Relaxed surfaces of SiFe3Rh4 (R-3m)

Miller indices refer to the conventional cell with roughly a = 4.2 Å, c = 20.6 Å. A slab's termination, or an adsorbate's site, needn't be the most stable one. Unless it was free, the lattice is the bulk crystal's, which may come from another functional.

A (11-20) slab with C added as an adsorbate (1 C, 12 Fe, 16 Rh and 4 Si atoms, net moment 47 μB), relaxed in RPBE with the first 16 atoms held:
33
Lattice="7.3504 0 0 2.4501 6.98 0 0 0 20.7057" pbc="T T F"
Fe 2.473 1.789 5.814
Fe 4.9 3.49 5.817
Fe 7.328 5.191 5.814
Si 0 0 6.037
Rh 7.368 2.517 5.97
Rh 2.433 4.463 5.97
Rh 4.927 0.798 6.072
Rh 4.873 6.182 6.072
Si 3.675 0 8.035
Fe 6.158 1.847 8.037
Rh 3.673 2.538 7.977
Fe 1.225 3.49 7.996
Rh 6.127 4.442 7.977
Fe 3.642 5.133 8.037
Rh 1.225 0.829 8.105
Rh 8.575 6.151 8.105
Rh 4.901 0.828 10.117
Rh 4.903 6.141 10.083
Si 0.01 0.011 10.164
Fe 2.503 1.875 10.201
Rh 7.361 2.55 10.216
Fe 4.873 3.476 10.245
Rh 2.445 4.482 10.176
Fe 7.309 5.134 10.164
Rh 1.268 0.753 12.118
Rh 8.557 6.19 12.123
Rh 6.163 4.426 12.229
Si 6.111 6.866 12.171
Fe 6.239 1.767 12.415
Rh 3.795 2.356 12.353
Fe 1.253 3.443 12.44
Fe 3.669 5.136 12.417
C 2.851 3.75 13.293

A (11-20) slab with O added as an adsorbate (12 Fe, 1 O, 16 Rh and 4 Si atoms, net moment 49 μB), relaxed in RPBE with the first 16 atoms held:
33
Lattice="7.3504 0 0 2.4501 6.98 0 0 0 20.7057" pbc="T T F"
Fe 2.473 1.789 5.814
Fe 4.9 3.49 5.817
Fe 7.328 5.191 5.814
Si 0 0 6.037
Rh 7.368 2.517 5.97
Rh 2.433 4.463 5.97
Rh 4.927 0.798 6.072
Rh 4.873 6.182 6.072
Si 3.675 0 8.035
Fe 6.158 1.847 8.037
Rh 3.673 2.538 7.977
Fe 1.225 3.49 7.996
Rh 6.127 4.442 7.977
Fe 3.642 5.133 8.037
Rh 1.225 0.829 8.105
Rh 8.575 6.151 8.105
Rh 4.903 0.848 10.096
Rh 4.899 6.15 10.112
Fe 2.489 1.837 10.151
Rh 7.358 2.52 10.198
Fe 4.928 3.508 10.244
Rh 2.431 4.415 10.228
Fe 7.305 5.119 10.194
Si 9.787 6.97 10.156
Rh 1.257 0.771 12.105
Rh 8.541 6.241 12.117
Si 3.683 0.085 12.157
Rh 3.626 2.548 12.211
Rh 6.009 4.658 12.313
Fe 3.572 5.202 12.397
Fe 6.143 1.855 12.453
Fe 8.525 3.538 12.463
O 6.989 3.182 13.497

A (11-20) slab (12 Fe, 16 Rh and 4 Si atoms, net moment 48.8 μB), relaxed in RPBE with the first 16 atoms held:
32
Lattice="7.3504 0 0 2.4501 6.98 0 0 0 20.7057" pbc="T T F"
Fe 2.473 1.789 5.814
Fe 4.9 3.49 5.817
Fe 7.328 5.191 5.814
Si 0 0 6.037
Rh 7.368 2.517 5.97
Rh 2.433 4.463 5.97
Rh 4.927 0.798 6.072
Rh 4.873 6.182 6.072
Si 3.675 0 8.035
Fe 6.158 1.847 8.037
Rh 3.673 2.538 7.977
Fe 1.225 3.49 7.996
Rh 6.127 4.442 7.977
Fe 3.642 5.133 8.037
Rh 1.225 0.829 8.105
Rh 8.575 6.151 8.105
Rh 4.904 0.826 10.1
Rh 4.901 6.15 10.101
Fe 2.487 1.842 10.17
Rh 7.355 2.529 10.226
Fe 4.91 3.487 10.216
Rh 2.452 4.43 10.225
Fe 7.316 5.125 10.172
Si 2.452 6.972 10.172
Rh 1.253 0.796 12.136
Rh 8.551 6.18 12.135
Rh 3.693 2.514 12.238
Rh 6.105 4.466 12.245
Si 6.128 6.978 12.167
Fe 6.148 1.785 12.384
Fe 1.226 3.488 12.383
Fe 3.65 5.182 12.391
